Relaxed structures from a DFT study of Cl at the asymmetric 52.2° grain boundary (3 -4 0)/(2 -11 10) (Σ75) in fcc Cu

They can include metastable forms and reference structures, such as a clean host or a free molecule. Learned potentials proposed many of the starting structures, and made any amorphous part.

A form of the boundary (Cl4Cu249), relaxed in r2SCAN:
253
Lattice="9.1162 0 -0.0049 2.1037 10.5187 0.0019 2.503 0.7778 31.0333" pbc="T T T"
Cu 0 0 0
Cu 1.402 7.005 0.019
Cu 6.661 0.488 0.347
Cu 7.367 4.007 0.359
Cu 8.061 7.499 0.351
Cu 4.206 0.988 0.707
Cu 4.91 4.489 0.714
Cu 5.601 7.986 0.71
Cu 1.751 1.475 1.078
Cu 2.449 4.988 1.065
Cu 3.152 8.471 1.095
Cu 8.412 1.966 1.393
Cu 9.813 8.965 1.433
Cu 9.117 5.482 1.451
Cu 5.969 2.466 1.782
Cu 6.658 5.96 1.786
Cu 7.345 9.458 1.788
Cu 3.504 2.963 2.147
Cu 4.198 6.442 2.148
Cu 4.897 9.95 2.132
Cu 1.048 3.456 2.474
Cu 1.749 6.945 2.544
Cu 2.456 10.425 2.509
Cu 6.99 0.405 2.818
Cu 7.728 3.948 2.874
Cu 8.403 7.434 2.851
Cu 4.553 0.936 3.184
Cu 5.26 4.431 3.211
Cu 5.934 7.896 3.209
Cu 2.109 1.413 3.583
Cu 2.79 4.932 3.578
Cu 3.499 8.375 3.619
Cu 8.741 1.879 3.83
Cu 9.474 5.434 3.995
Cu 10.158 8.891 3.957
Cu 6.331 2.418 4.273
Cu 7.012 5.9 4.297
Cu 7.665 9.372 4.283
Cu 5.233 9.894 4.567
Cu 3.869 2.919 4.666
Cu 4.501 6.352 4.688
Cu 1.353 3.363 4.913
Cu 2.852 10.33 5.017
Cu 2.083 6.886 5.165
Cu 7.306 0.328 5.273
Cu 8.088 3.912 5.446
Cu 8.732 7.386 5.36
Cu 4.897 0.905 5.631
Cu 5.614 4.375 5.703
Cu 6.204 7.808 5.72
Cu 2.506 1.458 6.131
Cu 2.986 4.739 6.087
Cu 9.026 1.719 6.183
Cu 3.816 8.307 6.26
Cu 10.52 8.898 6.451
Cu 9.767 5.443 6.617
Cu 7.993 9.38 6.728
Cu 6.642 2.31 6.762
Cu 7.182 5.853 6.818
Cu 5.607 9.811 6.903
Cu 4.615 6.107 7.206
Cu 1.245 3.212 7.344
Cu 4.458 3.282 7.515
Cu 3.282 10.452 7.557
Cu 2.39 7.012 7.886
Cu 4.996 0.887 8.04
Cu 8.096 3.908 8.012
Cl 8.235 7.295 8.358
Cu 8.434 1.526 8.462
Cu 2.641 4.681 8.542
Cl 9.66 9.876 8.496
Cu 5.597 7.809 8.616
Cu 2.796 2.02 8.747
Cu 5.956 5.044 8.915
Cu 5.246 10.175 9.123
Cu 6.309 2.619 9.226
Cu 9.601 5.603 9.311
Cu 3.434 8.687 9.646
Cu 9.855 3.173 9.717
Cu 3.952 6.268 9.816
Cu 1.081 0.693 9.933
Cu 4.223 3.677 10.107
Cu 4.582 1.229 10.384
Cu 7.326 6.723 10.417
Cu 7.09 9.272 10.357
Cu 7.738 4.236 10.536
Cu 8.071 1.765 10.849
Cu 10.911 7.218 10.778
Cu 10.497 9.735 10.779
Cu 2.153 4.77 11.019
Cu 2.478 2.273 11.273
Cu 5.272 7.81 11.263
Cu 4.923 10.278 11.438
Cu 5.616 5.276 11.46
Cu 5.978 2.792 11.708
Cu 8.805 8.261 11.84
Cu 8.447 10.794 11.8
Cu 9.15 5.787 11.911
Cu 9.493 3.317 12.194
Cu 3.144 8.791 12.247
Cu 9.813 0.792 12.325
Cu 3.546 6.312 12.405
Cu 3.879 3.831 12.628
Cu 4.229 1.322 12.817
Cu 6.714 9.31 12.816
Cu 7.029 6.816 12.888
Cu 7.381 4.339 13.083
Cu 7.718 1.842 13.277
Cu 10.177 9.825 13.276
Cu 10.548 7.318 13.353
Cu 10.895 4.847 13.556
Cu 2.12 2.348 13.743
Cu 4.918 7.857 13.815
Cu 4.571 10.349 13.826
Cu 5.282 5.365 14.019
Cu 5.62 2.879 14.196
Cu 5.982 0.359 14.284
Cu 8.441 8.351 14.35
Cu 8.79 5.866 14.48
Cu 9.129 3.384 14.687
Cu 9.479 0.873 14.765
Cu 11.934 8.874 14.795
Cu 3.175 6.386 14.948
Cu 3.517 3.9 15.147
Cu 3.872 1.395 15.275
Cu 6.337 9.388 15.289
Cu 6.676 6.895 15.412
Cu 7.031 4.41 15.622
Cu 7.369 1.917 15.745
Cu 9.834 9.91 15.759
Cu 10.189 7.405 15.887
Cu 10.531 4.919 16.086
Cu 1.772 2.432 16.239
Cu 4.577 7.922 16.348
Cu 4.227 10.432 16.269
Cu 4.917 5.439 16.555
Cu 5.621 0.427 16.748
Cu 5.266 2.954 16.685
Cu 8.086 8.427 16.838
Cu 8.425 5.94 17.015
Cu 9.136 0.956 17.209
Cu 8.788 3.448 17.219
Cu 11.586 8.957 17.291
Cu 2.811 6.458 17.479
Cu 3.159 3.988 17.682
Cu 3.53 1.48 17.758
Cu 5.989 9.463 17.757
Cu 6.326 6.966 17.951
Cu 6.678 4.49 18.147
Cu 6.992 1.995 18.218
Cu 9.477 9.983 18.218
Cu 9.827 7.475 18.407
Cu 10.16 4.994 18.629
Cu 3.893 10.513 18.71
Cu 10.563 2.515 18.787
Cu 4.213 7.988 18.84
Cu 4.557 5.519 19.124
Cu 5.259 0.511 19.234
Cu 4.901 3.045 19.194
Cu 7.729 8.514 19.326
Cu 8.783 1.027 19.597
Cu 8.091 6.03 19.574
Cu 8.435 3.495 19.772
Cu 11.228 9.032 19.761
Cu 11.553 6.536 20.016
Cu 5.635 9.54 20.185
Cu 3.209 1.571 20.256
Cu 2.795 4.087 20.256
Cu 5.969 7.069 20.498
Cu 6.381 4.583 20.618
Cu 9.124 10.077 20.65
Cu 6.616 2.034 20.678
Cu 9.484 7.629 20.927
Cu 12.626 10.612 21.101
Cu 9.754 5.037 21.218
Cu 3.851 8.133 21.318
Cu 10.272 2.618 21.389
Cu 4.105 5.702 21.723
Cu 7.397 8.686 21.809
Cu 8.46 1.13 21.911
Cu 7.75 6.261 22.119
Cu 10.91 9.285 22.287
Cu 8.109 3.496 22.418
Cl 4.046 1.429 22.538
Cu 11.065 6.625 22.492
Cu 5.273 9.779 22.572
Cl 5.471 4.01 22.676
Cu 5.61 7.398 23.022
Cu 8.71 10.419 22.994
Cu 11.317 4.294 23.148
Cu 10.424 0.853 23.478
Cu 9.248 8.023 23.519
Cu 12.462 8.093 23.691
Cu 9.091 5.199 23.829
Cu 8.099 1.494 24.131
Cu 6.524 5.452 24.217
Cu 5.714 1.925 24.306
Cu 7.064 8.996 24.273
Cu 3.939 5.862 24.417
Cu 3.186 2.407 24.583
Cu 9.89 2.999 24.774
Cu 10.72 6.566 24.947
Cu 4.681 9.586 24.851
Cu 11.201 9.847 24.904
Cu 7.503 3.497 25.314
Cu 8.092 6.93 25.331
Cu 8.809 10.4 25.403
Cu 5.618 7.393 25.588
Cu 4.974 3.919 25.675
Cu 6.401 10.978 25.761
Cu 11.623 4.42 25.87
Cu 10.855 0.975 26.017
Cu 12.354 7.942 26.122
Cu 9.205 4.953 26.347
Cu 9.838 8.386 26.369
Cu 8.474 1.411 26.467
Cu 6.694 5.405 26.738
Cu 6.041 1.934 26.752
Cu 7.375 8.888 26.761
Cu 4.232 5.872 27.04
Cu 3.548 2.415 27.078
Cu 4.965 9.426 27.205
Cu 10.208 2.931 27.415
Cu 10.916 6.374 27.457
Cu 11.598 9.892 27.452
Cu 7.773 3.409 27.826
Cu 8.446 6.874 27.823
Cu 9.154 10.37 27.851
Cu 5.303 3.871 28.184
Cu 5.978 7.357 28.161
Cu 6.716 10.9 28.216
Cu 11.25 0.881 28.525
Cu 11.957 4.36 28.491
Cu 12.658 7.849 28.56
Cu 8.809 1.356 28.902
Cu 9.508 4.863 28.886
Cu 10.202 8.342 28.887
Cu 6.361 1.847 29.246
Cu 7.048 5.346 29.248
Cu 7.737 8.839 29.252
Cu 3.893 2.34 29.601
Cu 4.589 5.823 29.583
Cu 5.295 9.339 29.641
Cu 10.555 2.834 29.939
Cu 11.257 6.318 29.969
Cu 11.955 9.83 29.956
Cu 8.105 3.319 30.325
Cu 8.796 6.816 30.32
Cu 9.5 10.317 30.327
Cu 5.645 3.806 30.683
Cu 6.34 7.299 30.676
Cu 7.045 10.817 30.687
Cu 12.305 4.3 31.015

A form of the boundary (Cl4Cu251), relaxed in r2SCAN:
255
Lattice="9.1162 0 0.0007 2.1037 10.5187 -0.0099 2.3714 0.6523 31.3001" pbc="T T T"
Cu 0 0 0
Cu 10.516 7.002 0.009
Cu 6.662 0.487 0.349
Cu 8.056 7.496 0.349
Cu 7.371 4.008 0.356
Cu 4.213 0.991 0.688
Cu 4.912 4.493 0.703
Cu 5.596 7.981 0.702
Cu 1.757 1.482 1.069
Cu 2.45 4.982 1.054
Cu 3.149 8.47 1.076
Cu 8.415 1.97 1.39
Cu 9.116 5.479 1.445
Cu 9.809 8.962 1.414
Cu 5.974 2.473 1.775
Cu 6.66 5.958 1.787
Cu 7.351 9.454 1.793
Cu 3.511 2.968 2.138
Cu 4.193 6.434 2.14
Cu 4.9 9.956 2.105
Cu 1.049 3.459 2.468
Cu 1.744 6.926 2.53
Cu 2.459 10.435 2.488
Cu 6.996 0.414 2.822
Cu 7.729 3.953 2.88
Cu 8.403 7.426 2.862
Cu 4.56 0.94 3.164
Cu 5.264 4.432 3.213
Cu 5.931 7.891 3.188
Cu 2.127 1.43 3.575
Cu 2.787 4.916 3.58
Cu 3.488 8.373 3.578
Cu 8.751 1.893 3.829
Cu 10.155 8.888 3.905
Cu 9.465 5.421 4.004
Cu 6.335 2.422 4.278
Cu 7.013 5.89 4.313
Cu 7.687 9.376 4.298
Cu 5.236 9.89 4.531
Cu 3.874 2.923 4.671
Cu 4.505 6.339 4.695
Cu 1.36 3.355 4.928
Cu 2.865 10.386 4.967
Cu 2.058 6.852 5.126
Cu 7.327 0.329 5.28
Cu 8.728 7.396 5.413
Cu 8.081 3.895 5.46
Cu 4.906 0.88 5.594
Cu 6.269 7.822 5.647
Cu 5.614 4.357 5.727
Cu 2.959 4.759 6.119
Cu 3.787 8.32 6.078
Cu 2.547 1.504 6.202
Cu 9.013 1.737 6.198
Cu 10.542 8.918 6.338
Cu 9.711 5.468 6.668
Cu 6.614 2.268 6.786
Cu 7.231 5.856 6.841
Cu 8.094 9.474 6.818
Cu 5.587 9.844 6.855
Cu 4.612 6.051 7.246
Cu 1.208 3.245 7.365
Cu 3.213 10.469 7.494
Cu 4.445 3.414 7.616
Cu 2.274 7.03 7.818
Cu 4.846 0.997 7.986
Cu 8.056 3.914 8.048
Cu 8.355 1.405 8.429
Cl 5.33 7.921 8.419
Cu 2.56 4.732 8.603
Cl 8.43 8.06 8.717
Cu 10.601 9.279 8.69
Cu 2.722 2.047 8.789
Cu 5.99 4.998 9.004
Cu 5.193 10.22 9.149
Cu 6.28 2.576 9.254
Cu 9.458 5.594 9.338
Cu 8.684 10.633 9.479
Cu 9.785 3.122 9.74
Cu 0.956 0.592 9.931
Cu 3.868 6.177 10.013
Cu 3.429 8.643 10.001
Cu 4.177 3.655 10.163
Cu 4.529 1.182 10.43
Cu 7.352 6.642 10.543
Cu 7.707 4.187 10.608
Cu 6.983 9.19 10.584
Cu 8.012 1.682 10.865
Cu 10.812 7.177 10.879
Cu 2.062 4.708 11.08
Cu 10.464 9.7 11.051
Cu 2.404 2.193 11.296
Cu 5.237 7.698 11.548
Cu 4.854 10.202 11.514
Cu 5.591 5.214 11.561
Cu 5.931 2.737 11.774
Cu 9.115 5.719 12.031
Cu 8.747 8.199 12.028
Cu 8.381 10.729 11.953
Cu 9.431 3.229 12.235
Cu 9.781 0.735 12.418
Cu 3.47 6.225 12.528
Cu 3.108 8.706 12.48
Cu 3.815 3.744 12.685
Cu 4.166 1.254 12.884
Cu 6.994 6.74 13.044
Cu 6.63 9.241 13.002
Cu 7.341 4.26 13.173
Cu 7.674 1.766 13.345
Cu 10.485 7.249 13.508
Cu 10.126 9.761 13.476
Cu 10.837 4.763 13.644
Cu 2.07 2.277 13.804
Cu 4.512 10.275 13.948
Cu 4.859 7.763 14.032
Cu 5.224 5.277 14.117
Cu 5.573 2.8 14.265
Cu 8.024 10.803 14.411
Cu 8.379 8.282 14.526
Cu 8.739 5.788 14.611
Cu 9.086 3.307 14.748
Cu 9.428 0.798 14.873
Cu 11.874 8.796 14.984
Cu 3.11 6.299 15.08
Cu 3.468 3.817 15.228
Cu 3.817 1.311 15.345
Cu 6.27 9.306 15.463
Cu 6.619 6.809 15.57
Cu 6.972 4.362 15.721
Cu 7.321 1.865 15.828
Cu 9.775 9.86 15.946
Cu 10.123 7.354 16.062
Cu 10.481 4.872 16.211
Cu 1.717 2.375 16.307
Cu 4.164 10.373 16.417
Cu 4.506 7.864 16.543
Cu 4.852 5.383 16.68
Cu 5.213 2.889 16.765
Cu 5.568 0.368 16.88
Cu 8.018 8.371 17.025
Cu 8.368 5.894 17.174
Cu 9.08 0.896 17.343
Cu 8.732 3.408 17.259
Cu 11.522 8.894 17.487
Cu 2.754 6.408 17.646
Cu 3.466 1.41 17.815
Cu 3.106 3.922 17.782
Cu 5.917 9.405 17.946
Cu 6.25 6.911 18.118
Cu 6.597 4.431 18.247
Cu 6.961 1.93 18.289
Cu 9.425 9.917 18.407
Cu 9.776 7.428 18.606
Cu 10.483 2.465 18.811
Cu 10.122 4.946 18.763
Cu 3.81 10.436 18.873
Cu 4.16 7.942 19.056
Cu 5.21 0.442 19.338
Cu 4.844 2.972 19.263
Cu 4.476 5.452 19.26
Cu 7.66 8.434 19.517
Cu 8.354 3.473 19.743
Cu 8 5.957 19.73
Cu 8.737 0.969 19.777
Cu 11.187 8.978 19.995
Cu 3.127 1.471 20.24
Cu 11.529 6.463 20.211
Cu 2.779 3.994 20.412
Cu 5.579 9.489 20.426
Cu 6.608 1.981 20.706
Cu 6.24 4.529 20.748
Cu 5.884 6.985 20.683
Cu 9.062 9.989 20.86
Cu 9.415 7.516 21.128
Cu 10.163 2.528 21.29
Cu 9.723 4.994 21.277
Cu 12.635 10.579 21.359
Cu 3.806 8.049 21.551
Cu 4.907 0.539 21.812
Cu 4.133 5.577 21.953
Cu 7.311 8.595 22.037
Cu 8.398 0.951 22.142
Cu 7.602 6.173 22.286
Cu 10.87 9.124 22.502
Cu 2.99 1.892 22.601
Cl 5.161 3.111 22.574
Cu 11.031 6.439 22.688
Cl 8.261 3.25 22.871
Cu 5.236 9.766 22.862
Cu 5.535 7.257 23.242
Cu 8.745 10.174 23.305
Cu 11.317 4.141 23.473
Cu 9.147 7.757 23.675
Cu 10.378 0.702 23.796
Cu 12.383 7.926 23.926
Cu 8.979 5.12 24.045
Cu 8.004 1.327 24.436
Cu 6.361 5.315 24.45
Cu 5.497 1.697 24.473
Cu 6.977 8.903 24.504
Cu 3.88 5.703 24.623
Cu 3.049 2.253 24.953
Cu 4.579 9.434 25.093
Cu 11.045 9.667 25.089
Cu 9.804 2.851 25.212
Cu 10.633 6.412 25.172
Cu 7.322 3.349 25.644
Cu 7.977 6.814 25.564
Cu 8.685 10.291 25.696
Cu 5.51 7.277 25.831
Cu 4.863 3.775 25.878
Cu 6.264 10.842 26.011
Cu 11.534 4.319 26.165
Cu 10.726 0.785 26.324
Cu 12.232 7.816 26.362
Cu 9.086 4.832 26.595
Cu 9.718 8.248 26.62
Cu 8.355 1.281 26.76
Cu 5.904 1.795 26.993
Cu 6.579 5.281 26.978
Cu 7.256 8.749 27.013
Cu 4.126 5.75 27.287
Cu 3.436 2.283 27.386
Cu 4.84 9.278 27.462
Cu 10.104 2.798 27.712
Cu 10.804 6.255 27.711
Cu 11.464 9.741 27.716
Cu 7.66 3.28 28.103
Cu 8.328 6.739 28.078
Cu 9.031 10.231 28.126
Cu 5.188 3.745 28.429
Cu 5.863 7.218 28.411
Cu 6.595 10.757 28.469
Cu 11.132 0.736 28.802
Cu 11.847 4.245 28.761
Cu 12.543 7.712 28.823
Cu 8.691 1.215 29.185
Cu 9.399 4.737 29.151
Cu 10.08 8.203 29.153
Cu 6.241 1.717 29.498
Cu 6.931 5.213 29.504
Cu 7.618 8.698 29.516
Cu 4.476 5.692 29.845
Cu 3.782 2.209 29.876
Cu 5.176 9.201 29.9
Cu 10.443 2.701 30.214
Cu 11.141 6.189 30.237
Cu 11.834 9.689 30.221
Cu 7.995 3.19 30.589
Cu 8.68 6.678 30.588
Cu 9.378 10.18 30.603
Cu 5.535 3.675 30.942
Cu 6.22 7.163 30.935
Cu 6.929 10.684 30.942
Cu 3.075 4.169 31.282
